Relaxed surfaces of VScO3 (Ibca)

Miller indices refer to the conventional cell with roughly a = 9.6 Å, b = 9.6 Å, c = 9.6 Å. A slab's termination, or an adsorbate's site, needn't be the most stable one. Unless it was free, the lattice is the bulk crystal's, which may come from another functional.

A (111) slab with H2O added as an adsorbate (H2O73Sc24V24, net moment 48 μB), relaxed in r2SCAN+U with the first 40 atoms held:
123
Lattice="13.5407 0 0 -6.7662 11.8425 0 0 0 22.4714" pbc="T T F"
O 5.204 11.187 6.245
O -0.058 2.119 6.315
O -5.223 11.054 6.339
O 6.631 8.216 6.495
O 3.517 1.995 6.641
O 6.496 2.232 6.655
O 10.333 2.385 6.653
O 8.535 4.989 6.669
O 5.169 5.243 6.673
O -1.708 11.316 6.746
O -1.948 4.865 6.777
O 3.675 7.965 6.76
Sc 8.451 2.956 7.037
Sc 6.968 6.293 7.02
V -0.005 0.173 7.093
Sc 10.513 0.407 7.142
V 4.831 3.314 7.108
V 8.157 9.277 7.135
Sc 1.655 2.768 7.157
Sc 5.099 9.39 7.25
Sc 3.164 0.039 7.326
V 6.642 0.425 7.252
V -1.438 3.022 7.344
V -3.4 5.99 7.264
V 3.525 6.149 7.29
Sc -0.354 5.954 7.496
O 1.5 6.867 7.545
O -1.889 7.384 7.495
V 2.066 8.846 7.525
Sc -1.644 9.406 7.503
O 0.383 9.847 7.594
O 8.503 0.867 7.806
O 3.038 4.262 7.797
O 8.702 7.395 7.771
O 3.276 10.348 7.914
O 0.324 4.075 8.037
O -3.653 9.813 8.012
O 12.062 1.073 8.234
O 6.776 10.236 8.22
O 1.513 1.102 8.268
O 5.279 3.202 9
O 8.277 3.297 9.005
O 6.633 6.048 9.013
O 6.449 0.285 9.216
O -3.258 5.875 9.288
O 3.643 6.368 9.292
O -1.794 3.459 9.401
O 3.651 0.126 9.466
O -0.329 6.202 9.48
O 1.884 8.837 9.521
O 4.841 8.808 9.453
O -1.529 9.221 9.522
Sc 1.648 6.809 9.749
V 8.217 1.28 9.783
Sc 3.625 4.313 9.779
Sc 8.476 6.895 9.76
Sc 0.308 10.213 9.759
V -1.946 7.286 9.879
V -0.01 4.164 9.976
V 6.762 4.157 9.986
V -3.401 10.079 10.003
V 3.382 10.083 9.981
Sc 9.916 3.995 10.147
V 1.9 1.043 10.211
Sc 5.038 1.416 10.218
Sc 11.906 1.52 10.204
V 5.31 7.04 10.184
Sc 6.446 9.944 10.201
O 4.88 11.307 10.45
O -5.276 10.943 10.496
O 1.906 11.343 10.52
O 0.314 2.169 10.581
O 1.814 4.879 10.561
O -3.679 8.173 10.575
O 9.884 1.94 10.661
O 3.237 2.454 10.701
O 7.068 8.03 10.751
O 6.883 2.261 10.959
O 5.236 5.018 10.96
O 8.233 5.108 10.965
O 1.445 7.226 11.735
O -0.051 9.942 11.741
O -1.514 7.122 11.805
O -0.29 4.376 11.882
O 3.464 9.81 12.049
O -3.144 10.341 11.981
O 10.461 4.055 12.114
O 4.796 0.918 12.215
O 5.002 7.448 12.15
O 11.983 1.391 12.361
O 6.363 10.243 12.399
V 4.697 11.299 12.442
V 1.52 5.282 12.52
Sc -5.145 10.771 12.497
O 1.799 0.962 12.566
V 10.041 2.158 12.684
V 3.345 2.307 12.714
Sc 0.193 2.514 12.677
V 6.868 7.939 12.721
Sc -3.17 8.225 12.672
Sc 1.652 10.792 12.703
Sc 3.005 7.929 12.804
V -0.041 8.192 12.825
V -1.42 10.897 12.844
V 8.671 4.992 12.856
Sc 5.086 5.368 12.929
Sc 6.551 2.038 12.952
Sc -1.728 5.302 13.018
O 9.845 0.341 13.22
O 1.943 3.5 13.181
O 8.474 8.828 13.241
O 8.358 3.074 13.294
O 4.972 3.335 13.291
O 3.186 5.956 13.348
O 7.017 6.102 13.306
O -3.529 6.258 13.405
O 6.882 0.11 13.474
O -1.556 9.108 13.646
O 1.528 8.977 13.702
O 0.119 6.273 13.803
O -1.103 3.567 14.166
H 0.397 6.277 14.724
H -1.191 3.374 15.1

A (111) slab with NH3 added as an adsorbate (H3NO72Sc24V24, net moment 48 μB), relaxed in r2SCAN+U with the first 40 atoms held:
124
Lattice="13.5407 0 0 -6.7662 11.8425 0 0 0 22.4714" pbc="T T F"
O 5.204 11.187 6.245
O -0.058 2.119 6.315
O -5.223 11.054 6.339
O 6.631 8.216 6.495
O 3.517 1.995 6.641
O 6.496 2.232 6.655
O 10.333 2.385 6.653
O 8.535 4.989 6.669
O 5.169 5.243 6.673
O -1.708 11.316 6.746
O -1.948 4.865 6.777
O 3.675 7.965 6.76
Sc 8.451 2.956 7.037
Sc 6.968 6.293 7.02
V -0.005 0.173 7.093
Sc 10.513 0.407 7.142
V 4.831 3.314 7.108
V 8.157 9.277 7.135
Sc 1.655 2.768 7.157
Sc 5.099 9.39 7.25
Sc 3.164 0.039 7.326
V 6.642 0.425 7.252
V -1.438 3.022 7.344
V -3.4 5.99 7.264
V 3.525 6.149 7.29
Sc -0.354 5.954 7.496
O 1.5 6.867 7.545
O -1.889 7.384 7.495
V 2.066 8.846 7.525
Sc -1.644 9.406 7.503
O 0.383 9.847 7.594
O 8.503 0.867 7.806
O 3.038 4.262 7.797
O 8.702 7.395 7.771
O 3.276 10.348 7.914
O 0.324 4.075 8.037
O -3.653 9.813 8.012
O 12.062 1.073 8.234
O 6.776 10.236 8.22
O 1.513 1.102 8.268
O 5.284 3.209 8.999
O 8.29 3.3 9.009
O 6.631 6.052 9.014
O 6.456 0.288 9.22
O -3.265 5.87 9.285
O 3.633 6.366 9.302
O 3.677 0.128 9.449
O -1.803 3.457 9.402
O -0.347 6.196 9.482
O 1.884 8.836 9.521
O 4.839 8.812 9.455
O -1.524 9.239 9.51
V 8.218 1.275 9.779
Sc 3.601 4.304 9.805
Sc 1.643 6.795 9.779
Sc 8.468 6.893 9.76
V -1.965 7.31 9.8
Sc 0.315 10.211 9.771
V -0.01 4.159 9.984
V 6.761 4.158 9.982
V -3.392 10.081 9.985
V 3.377 10.078 9.987
V 1.959 1.021 10.177
Sc 5.044 1.433 10.224
Sc 11.883 1.519 10.195
Sc 9.919 3.997 10.18
V 5.303 7.038 10.187
Sc 6.439 9.949 10.198
O 0.327 2.124 10.481
O -3.691 8.191 10.531
O -5.261 10.921 10.458
O 1.914 11.348 10.52
O 4.871 11.322 10.457
O 1.78 4.86 10.576
O 9.889 1.947 10.676
O 3.252 2.453 10.707
O 7.065 8.034 10.755
O 6.897 2.265 10.956
O 5.237 5.018 10.956
O 8.241 5.106 10.975
O -1.525 7.218 11.708
O 1.464 7.238 11.746
O -0.016 9.92 11.76
O -0.343 4.243 11.932
O -3.127 10.346 11.962
O 3.479 9.81 12.064
O 4.824 0.913 12.223
O 10.488 4.056 12.175
O 5.017 7.452 12.161
O 12.027 1.447 12.43
O 6.37 10.298 12.382
V 4.691 11.308 12.449
O 1.853 0.918 12.481
Sc 0.342 2.366 12.464
Sc -5.143 10.744 12.454
V 1.426 5.279 12.635
Sc -3.179 8.277 12.649
V 10.011 2.166 12.685
V 6.875 7.904 12.721
Sc 1.661 10.765 12.727
V 3.392 2.241 12.831
Sc -1.667 5.549 12.814
Sc 3.013 7.9 12.834
V -1.394 10.88 12.841
Sc 6.579 2.029 12.943
V 8.695 5.007 12.865
Sc 5.082 5.357 12.925
V -0.009 8.138 12.885
O 9.85 0.35 13.219
O 1.907 3.442 13.229
O 8.468 8.842 13.234
O 8.37 3.073 13.309
O 5.046 3.344 13.313
O 3.198 5.925 13.336
O 7.033 6.098 13.317
O -3.529 6.321 13.339
O 6.894 0.098 13.494
O -1.56 9.104 13.643
O 0.043 6.19 13.666
O 1.557 8.967 13.736
N 3.413 1.793 14.992
H 2.54 2.178 15.34
H 4.158 2.393 15.335
H 3.54 0.871 15.393

A (111) slab with NH3 added as an adsorbate (H3NO72Sc24V24, net moment 48 μB), relaxed in r2SCAN+U with the first 40 atoms held:
124
Lattice="13.5407 0 0 -6.7662 11.8425 0 0 0 22.4714" pbc="T T F"
O 5.204 11.187 6.245
O -0.058 2.119 6.315
O -5.223 11.054 6.339
O 6.631 8.216 6.495
O 3.517 1.995 6.641
O 6.496 2.232 6.655
O 10.333 2.385 6.653
O 8.535 4.989 6.669
O 5.169 5.243 6.673
O -1.708 11.316 6.746
O -1.948 4.865 6.777
O 3.675 7.965 6.76
Sc 8.451 2.956 7.037
Sc 6.968 6.293 7.02
V -0.005 0.173 7.093
Sc 10.513 0.407 7.142
V 4.831 3.314 7.108
V 8.157 9.277 7.135
Sc 1.655 2.768 7.157
Sc 5.099 9.39 7.25
Sc 3.164 0.039 7.326
V 6.642 0.425 7.252
V -1.438 3.022 7.344
V -3.4 5.99 7.264
V 3.525 6.149 7.29
Sc -0.354 5.954 7.496
O 1.5 6.867 7.545
O -1.889 7.384 7.495
V 2.066 8.846 7.525
Sc -1.644 9.406 7.503
O 0.383 9.847 7.594
O 8.503 0.867 7.806
O 3.038 4.262 7.797
O 8.702 7.395 7.771
O 3.276 10.348 7.914
O 0.324 4.075 8.037
O -3.653 9.813 8.012
O 12.062 1.073 8.234
O 6.776 10.236 8.22
O 1.513 1.102 8.268
O 5.281 3.209 9.001
O 8.286 3.3 9.008
O 6.628 6.05 9.013
O 6.458 0.284 9.217
O -3.263 5.87 9.283
O 3.634 6.369 9.301
O 3.676 0.126 9.444
O -1.796 3.451 9.407
O -0.347 6.191 9.483
O 1.887 8.834 9.522
O 4.839 8.814 9.46
O -1.525 9.236 9.507
V 8.219 1.278 9.778
Sc 3.605 4.319 9.794
Sc 1.64 6.795 9.776
Sc 8.468 6.892 9.759
V -1.964 7.308 9.802
Sc 0.316 10.205 9.766
V -0.012 4.152 9.987
V 6.763 4.159 9.986
V -3.39 10.077 9.982
V 3.384 10.087 9.999
V 1.949 1.008 10.171
Sc 5.056 1.424 10.214
Sc 11.878 1.496 10.209
Sc 9.925 3.998 10.177
V 5.307 7.042 10.189
Sc 6.433 9.957 10.203
O 0.323 2.111 10.496
O -3.69 8.188 10.533
O -5.256 10.923 10.458
O 1.908 11.344 10.515
O 4.87 11.325 10.481
O 1.784 4.859 10.573
O 9.892 1.95 10.662
O 3.246 2.447 10.693
O 7.067 8.034 10.747
O 6.896 2.264 10.958
O 5.236 5.018 10.963
O 8.24 5.109 10.97
O -1.524 7.217 11.71
O 1.455 7.243 11.741
O -0.028 9.918 11.751
O -0.336 4.238 11.941
O -3.122 10.342 11.957
O 3.486 9.817 12.077
O 4.82 0.923 12.204
O 10.485 4.068 12.167
O 5.019 7.455 12.162
O 6.408 10.249 12.372
O 1.872 0.925 12.492
O 12.031 1.436 12.479
Sc 0.336 2.358 12.479
Sc -5.117 10.747 12.456
V 1.423 5.292 12.633
V 4.732 11.26 12.552
V 9.995 2.162 12.671
V 3.388 2.33 12.713
V 6.886 7.923 12.713
Sc -3.172 8.274 12.654
Sc 1.65 10.781 12.692
Sc -1.67 5.547 12.814
Sc 3.009 7.907 12.815
V -1.399 10.884 12.843
V 8.694 5.012 12.861
Sc 5.081 5.371 12.931
V -0.009 8.145 12.889
Sc 6.563 2.026 12.953
O 9.767 0.392 13.195
O 1.932 3.448 13.208
O 8.351 3.092 13.297
O 4.992 3.331 13.305
O 3.194 5.934 13.324
O 7.031 6.109 13.313
O -3.525 6.324 13.344
O 8.481 8.844 13.253
O 6.88 0.098 13.487
O -1.557 9.106 13.645
O 0.044 6.196 13.665
O 1.568 8.981 13.735
N 4.827 10.954 14.746
H 5.614 10.414 15.089
H 3.969 10.514 15.066
H 11.611 0.025 15.187

A (111) slab with NH3 added as an adsorbate (H3NO72Sc24V24, net moment 48 μB), relaxed in r2SCAN+U with the first 40 atoms held:
124
Lattice="13.5407 0 0 -6.7662 11.8425 0 0 0 22.4714" pbc="T T F"
O 5.204 11.187 6.245
O -0.058 2.119 6.315
O -5.223 11.054 6.339
O 6.631 8.216 6.495
O 3.517 1.995 6.641
O 6.496 2.232 6.655
O 10.333 2.385 6.653
O 8.535 4.989 6.669
O 5.169 5.243 6.673
O -1.708 11.316 6.746
O -1.948 4.865 6.777
O 3.675 7.965 6.76
Sc 8.451 2.956 7.037
Sc 6.968 6.293 7.02
V -0.005 0.173 7.093
Sc 10.513 0.407 7.142
V 4.831 3.314 7.108
V 8.157 9.277 7.135
Sc 1.655 2.768 7.157
Sc 5.099 9.39 7.25
Sc 3.164 0.039 7.326
V 6.642 0.425 7.252
V -1.438 3.022 7.344
V -3.4 5.99 7.264
V 3.525 6.149 7.29
Sc -0.354 5.954 7.496
O 1.5 6.867 7.545
O -1.889 7.384 7.495
V 2.066 8.846 7.525
Sc -1.644 9.406 7.503
O 0.383 9.847 7.594
O 8.503 0.867 7.806
O 3.038 4.262 7.797
O 8.702 7.395 7.771
O 3.276 10.348 7.914
O 0.324 4.075 8.037
O -3.653 9.813 8.012
O 12.062 1.073 8.234
O 6.776 10.236 8.22
O 1.513 1.102 8.268
O 5.275 3.203 9.003
O 8.266 3.29 9.008
O 6.613 6.059 9.005
O 6.476 0.295 9.229
O -3.275 5.878 9.281
O 3.627 6.369 9.298
O 3.682 0.124 9.448
O -1.802 3.452 9.396
O 4.838 8.813 9.447
O -0.342 6.192 9.485
O 1.886 8.837 9.522
O -1.522 9.223 9.52
V 8.253 1.288 9.798
Sc 3.593 4.32 9.793
Sc 1.633 6.796 9.776
Sc 8.46 6.905 9.753
Sc 0.316 10.208 9.777
V -1.964 7.284 9.864
V -0.02 4.164 9.986
V 6.752 4.174 9.986
V -3.385 10.068 9.987
V 3.38 10.08 9.986
Sc 9.901 3.998 10.145
V 1.949 1.01 10.173
Sc 5.058 1.428 10.191
Sc 11.884 1.514 10.2
V 5.294 7.043 10.185
Sc 6.445 9.943 10.188
O 0.342 2.134 10.483
O -5.257 10.922 10.471
O 1.923 11.348 10.525
O 4.883 11.307 10.464
O 1.778 4.86 10.576
O -3.695 8.189 10.555
O 9.918 1.962 10.729
O 3.249 2.445 10.69
O 7.054 8.037 10.749
O 6.92 2.285 10.993
O 5.218 5.021 10.963
O 8.183 5.139 10.952
O 1.443 7.241 11.742
O -1.564 7.134 11.769
O -0.016 9.931 11.763
O -0.367 4.236 11.93
O -3.113 10.345 11.967
O 10.333 4.178 12.075
O 4.987 7.465 12.145
O 3.47 9.819 12.071
O 4.828 0.924 12.195
O 12.132 1.359 12.409
O 6.386 10.206 12.39
O 1.884 0.931 12.487
Sc 0.354 2.379 12.473
Sc -5.115 10.747 12.466
V 4.7 11.279 12.456
V 1.409 5.302 12.635
V 3.373 2.341 12.708
V 6.832 8.031 12.72
Sc -3.145 8.258 12.657
Sc 1.671 10.803 12.723
V 10.323 2.285 12.83
V 8.662 5.211 12.849
Sc 2.988 7.915 12.831
Sc 6.474 1.983 12.918
Sc 5.061 5.397 12.925
V -0.025 8.114 12.883
V -1.396 10.864 12.854
Sc -1.702 5.36 13.018
O 9.899 0.419 13.165
O 1.941 3.463 13.204
O 8.486 8.839 13.23
O 4.981 3.337 13.311
O 3.182 5.943 13.331
O 6.999 6.171 13.323
O 6.889 0.109 13.507
O 8.29 3.2 13.504
O -3.533 6.337 13.451
O 0.052 6.182 13.676
O 1.541 8.991 13.721
O -1.553 9.105 13.653
N 11.279 3.344 14.344
H 8.357 3.172 14.466
H -1.61 2.817 14.921
H 10.667 3.79 15.027

A (111) slab with NH3 added as an adsorbate (H3NO72Sc24V24, net moment 48 μB), relaxed in r2SCAN+U with the first 40 atoms held:
124
Lattice="13.5407 0 0 -6.7662 11.8425 0 0 0 22.4714" pbc="T T F"
O 5.204 11.187 6.245
O -0.058 2.119 6.315
O -5.223 11.054 6.339
O 6.631 8.216 6.495
O 3.517 1.995 6.641
O 6.496 2.232 6.655
O 10.333 2.385 6.653
O 8.535 4.989 6.669
O 5.169 5.243 6.673
O -1.708 11.316 6.746
O -1.948 4.865 6.777
O 3.675 7.965 6.76
Sc 8.451 2.956 7.037
Sc 6.968 6.293 7.02
V -0.005 0.173 7.093
Sc 10.513 0.407 7.142
V 4.831 3.314 7.108
V 8.157 9.277 7.135
Sc 1.655 2.768 7.157
Sc 5.099 9.39 7.25
Sc 3.164 0.039 7.326
V 6.642 0.425 7.252
V -1.438 3.022 7.344
V -3.4 5.99 7.264
V 3.525 6.149 7.29
Sc -0.354 5.954 7.496
O 1.5 6.867 7.545
O -1.889 7.384 7.495
V 2.066 8.846 7.525
Sc -1.644 9.406 7.503
O 0.383 9.847 7.594
O 8.503 0.867 7.806
O 3.038 4.262 7.797
O 8.702 7.395 7.771
O 3.276 10.348 7.914
O 0.324 4.075 8.037
O -3.653 9.813 8.012
O 12.062 1.073 8.234
O 6.776 10.236 8.22
O 1.513 1.102 8.268
O 5.281 3.212 8.999
O 8.289 3.302 9.008
O 6.628 6.052 9.014
O 6.462 0.285 9.22
O -3.266 5.867 9.287
O 3.633 6.369 9.301
O 3.676 0.127 9.444
O -1.803 3.456 9.408
O -0.348 6.194 9.483
O 1.886 8.834 9.52
O 4.844 8.809 9.453
O -1.523 9.239 9.509
V 8.234 1.284 9.787
Sc 3.604 4.319 9.794
Sc 1.639 6.796 9.779
Sc 8.47 6.891 9.76
V -1.968 7.309 9.797
Sc 0.318 10.212 9.771
V -0.011 4.156 9.985
V 6.761 4.158 9.982
V -3.389 10.08 9.987
V 3.38 10.078 9.984
V 1.95 1.008 10.171
Sc 5.059 1.425 10.211
Sc 11.865 1.517 10.204
Sc 9.914 3.982 10.193
V 5.305 7.04 10.19
Sc 6.444 9.947 10.199
O 0.326 2.12 10.484
O -3.691 8.191 10.531
O -5.257 10.921 10.464
O 1.921 11.342 10.519
O 4.878 11.318 10.454
O 1.783 4.86 10.574
O 9.883 1.946 10.696
O 3.248 2.448 10.691
O 7.066 8.032 10.756
O 6.895 2.272 10.951
O 5.235 5.018 10.963
O 8.239 5.109 10.973
O -1.526 7.229 11.706
O 1.455 7.243 11.745
O -0.02 9.931 11.757
O -0.338 4.241 11.94
O -3.124 10.349 11.962
O 3.481 9.805 12.054
O 4.825 0.925 12.203
O 10.49 4.071 12.184
O 5.014 7.453 12.162
O 12.046 1.44 12.439
O 6.377 10.29 12.382
V 4.688 11.298 12.446
O 1.878 0.931 12.481
Sc 0.349 2.362 12.464
Sc -5.134 10.753 12.466
V 1.42 5.295 12.635
V 3.392 2.329 12.711
V 6.872 7.92 12.724
Sc -3.178 8.284 12.654
Sc 1.668 10.781 12.715
V 10.089 2.208 12.804
Sc -1.67 5.561 12.803
Sc 3.007 7.909 12.829
V -1.392 10.894 12.841
Sc 6.572 2.042 12.942
V 8.684 5.02 12.86
Sc 5.076 5.37 12.932
V -0.012 8.154 12.883
O 9.877 0.324 13.238
O 1.934 3.449 13.207
O 8.471 8.847 13.235
O 8.324 3.118 13.322
O 4.99 3.334 13.306
O 3.19 5.934 13.328
O 7.025 6.109 13.319
O -3.527 6.327 13.353
O 6.906 0.116 13.481
O -1.557 9.115 13.643
O 0.037 6.192 13.669
O 1.555 8.98 13.729
N 10.518 2.461 14.956
H 10.748 1.529 15.288
H 9.585 2.682 15.295
H 11.161 3.12 15.384

A (111) slab with NH3 added as an adsorbate (H3NO72Sc24V24, net moment 48 μB), relaxed in r2SCAN+U with the first 40 atoms held:
124
Lattice="13.5407 0 0 -6.7662 11.8425 0 0 0 22.4714" pbc="T T F"
O 5.204 11.187 6.245
O -0.058 2.119 6.315
O -5.223 11.054 6.339
O 6.631 8.216 6.495
O 3.517 1.995 6.641
O 6.496 2.232 6.655
O 10.333 2.385 6.653
O 8.535 4.989 6.669
O 5.169 5.243 6.673
O -1.708 11.316 6.746
O -1.948 4.865 6.777
O 3.675 7.965 6.76
Sc 8.451 2.956 7.037
Sc 6.968 6.293 7.02
V -0.005 0.173 7.093
Sc 10.513 0.407 7.142
V 4.831 3.314 7.108
V 8.157 9.277 7.135
Sc 1.655 2.768 7.157
Sc 5.099 9.39 7.25
Sc 3.164 0.039 7.326
V 6.642 0.425 7.252
V -1.438 3.022 7.344
V -3.4 5.99 7.264
V 3.525 6.149 7.29
Sc -0.354 5.954 7.496
O 1.5 6.867 7.545
O -1.889 7.384 7.495
V 2.066 8.846 7.525
Sc -1.644 9.406 7.503
O 0.383 9.847 7.594
O 8.503 0.867 7.806
O 3.038 4.262 7.797
O 8.702 7.395 7.771
O 3.276 10.348 7.914
O 0.324 4.075 8.037
O -3.653 9.813 8.012
O 12.062 1.073 8.234
O 6.776 10.236 8.22
O 1.513 1.102 8.268
O 5.281 3.212 8.999
O 8.288 3.302 9.009
O 6.629 6.052 9.014
O 6.463 0.285 9.22
O -3.266 5.867 9.286
O 3.633 6.369 9.301
O 3.676 0.127 9.444
O -1.804 3.456 9.408
O -0.348 6.194 9.483
O 1.886 8.833 9.519
O 4.844 8.81 9.454
O -1.524 9.238 9.508
V 8.233 1.284 9.788
Sc 3.604 4.319 9.794
Sc 1.639 6.796 9.778
Sc 8.47 6.891 9.759
V -1.968 7.308 9.798
Sc 0.318 10.211 9.771
V -0.012 4.156 9.985
V 6.762 4.158 9.983
V -3.389 10.079 9.986
V 3.38 10.077 9.984
V 1.95 1.008 10.17
Sc 5.059 1.425 10.211
Sc 11.865 1.517 10.203
Sc 9.914 3.982 10.192
V 5.306 7.041 10.19
Sc 6.443 9.948 10.199
O 0.326 2.12 10.483
O -3.691 8.191 10.531
O -5.257 10.921 10.464
O 1.92 11.342 10.52
O 4.877 11.318 10.454
O 1.783 4.859 10.573
O 9.883 1.945 10.695
O 3.248 2.448 10.69
O 7.066 8.032 10.756
O 6.894 2.272 10.952
O 5.235 5.018 10.964
O 8.24 5.109 10.973
O -1.527 7.226 11.707
O 1.456 7.242 11.744
O -0.021 9.928 11.756
O -0.338 4.242 11.939
O -3.125 10.348 11.962
O 3.482 9.805 12.054
O 4.824 0.924 12.203
O 10.491 4.069 12.183
O 5.015 7.453 12.163
O 12.044 1.442 12.44
O 6.377 10.294 12.383
V 4.687 11.299 12.447
O 1.878 0.931 12.481
Sc 0.349 2.362 12.463
Sc -5.134 10.753 12.466
V 1.421 5.295 12.634
V 3.391 2.329 12.71
V 6.873 7.917 12.724
Sc -3.178 8.283 12.653
Sc 1.666 10.778 12.714
V 10.089 2.209 12.803
Sc -1.67 5.559 12.807
Sc 3.008 7.908 12.828
V -1.393 10.892 12.841
Sc 6.569 2.039 12.944
V 8.686 5.016 12.86
Sc 5.076 5.369 12.932
V -0.012 8.152 12.883
O 9.872 0.326 13.234
O 1.934 3.449 13.206
O 8.47 8.847 13.235
O 8.324 3.113 13.317
O 4.988 3.332 13.305
O 3.19 5.934 13.328
O 7.024 6.106 13.319
O -3.528 6.326 13.351
O 6.903 0.112 13.481
O -1.558 9.113 13.642
O 0.039 6.195 13.668
O 1.555 8.978 13.728
N 10.515 2.463 14.951
H 10.49 1.499 15.269
H 9.691 2.926 15.323
H 11.334 2.906 15.35

A (111) slab with NH3 added as an adsorbate (H3NO72Sc24V24, net moment 48 μB), relaxed in r2SCAN+U with the first 40 atoms held:
124
Lattice="13.5407 0 0 -6.7662 11.8425 0 0 0 22.4714" pbc="T T F"
O 5.204 11.187 6.245
O -0.058 2.119 6.315
O -5.223 11.054 6.339
O 6.631 8.216 6.495
O 3.517 1.995 6.641
O 6.496 2.232 6.655
O 10.333 2.385 6.653
O 8.535 4.989 6.669
O 5.169 5.243 6.673
O -1.708 11.316 6.746
O -1.948 4.865 6.777
O 3.675 7.965 6.76
Sc 8.451 2.956 7.037
Sc 6.968 6.293 7.02
V -0.005 0.173 7.093
Sc 10.513 0.407 7.142
V 4.831 3.314 7.108
V 8.157 9.277 7.135
Sc 1.655 2.768 7.157
Sc 5.099 9.39 7.25
Sc 3.164 0.039 7.326
V 6.642 0.425 7.252
V -1.438 3.022 7.344
V -3.4 5.99 7.264
V 3.525 6.149 7.29
Sc -0.354 5.954 7.496
O 1.5 6.867 7.545
O -1.889 7.384 7.495
V 2.066 8.846 7.525
Sc -1.644 9.406 7.503
O 0.383 9.847 7.594
O 8.503 0.867 7.806
O 3.038 4.262 7.797
O 8.702 7.395 7.771
O 3.276 10.348 7.914
O 0.324 4.075 8.037
O -3.653 9.813 8.012
O 12.062 1.073 8.234
O 6.776 10.236 8.22
O 1.513 1.102 8.268
O 5.284 3.209 8.999
O 8.29 3.3 9.008
O 6.631 6.052 9.014
O 6.456 0.287 9.219
O -3.265 5.87 9.285
O 3.634 6.366 9.302
O 3.677 0.128 9.449
O -1.803 3.457 9.402
O -0.347 6.196 9.482
O 1.884 8.836 9.521
O 4.839 8.812 9.456
O -1.524 9.239 9.51
V 8.219 1.275 9.778
Sc 3.601 4.304 9.804
Sc 1.643 6.795 9.778
Sc 8.468 6.892 9.76
V -1.965 7.31 9.8
Sc 0.315 10.211 9.772
V -0.01 4.159 9.984
V 6.76 4.159 9.982
V -3.391 10.081 9.986
V 3.377 10.078 9.987
V 1.958 1.02 10.177
Sc 5.044 1.432 10.224
Sc 11.883 1.52 10.194
Sc 9.918 3.998 10.179
V 5.303 7.038 10.188
Sc 6.438 9.95 10.198
O 0.327 2.125 10.482
O -3.691 8.19 10.531
O -5.26 10.921 10.456
O 1.914 11.347 10.52
O 4.87 11.323 10.456
O 1.78 4.86 10.575
O 9.889 1.947 10.675
O 3.251 2.45 10.707
O 7.065 8.034 10.755
O 6.897 2.264 10.954
O 5.237 5.019 10.956
O 8.241 5.106 10.975
O -1.526 7.219 11.708
O 1.464 7.239 11.745
O -0.017 9.921 11.76
O -0.344 4.244 11.932
O -3.126 10.345 11.963
O 3.479 9.809 12.064
O 4.824 0.911 12.222
O 10.487 4.057 12.175
O 5.019 7.449 12.163
O 12.025 1.45 12.429
O 6.37 10.304 12.381
V 4.691 11.309 12.448
O 1.85 0.916 12.486
Sc 0.342 2.367 12.465
Sc -5.144 10.742 12.452
V 1.423 5.282 12.633
Sc -3.178 8.278 12.649
V 10.011 2.166 12.684
V 6.878 7.895 12.721
Sc 1.661 10.766 12.727
V 3.393 2.239 12.829
Sc -1.668 5.55 12.814
Sc 3.013 7.9 12.833
V -1.393 10.881 12.844
Sc 6.579 2.03 12.941
V 8.698 5.005 12.865
Sc 5.08 5.354 12.927
V -0.009 8.14 12.885
O 9.851 0.35 13.219
O 1.907 3.444 13.228
O 8.466 8.84 13.234
O 8.369 3.073 13.308
O 5.042 3.339 13.303
O 3.196 5.924 13.335
O 7.032 6.09 13.32
O -3.53 6.322 13.338
O 6.895 0.099 13.495
O -1.56 9.103 13.644
O 0.042 6.192 13.667
O 1.557 8.967 13.735
N 3.369 1.804 14.99
H 2.753 2.565 15.267
H 2.989 0.943 15.365
H 4.267 1.97 15.43
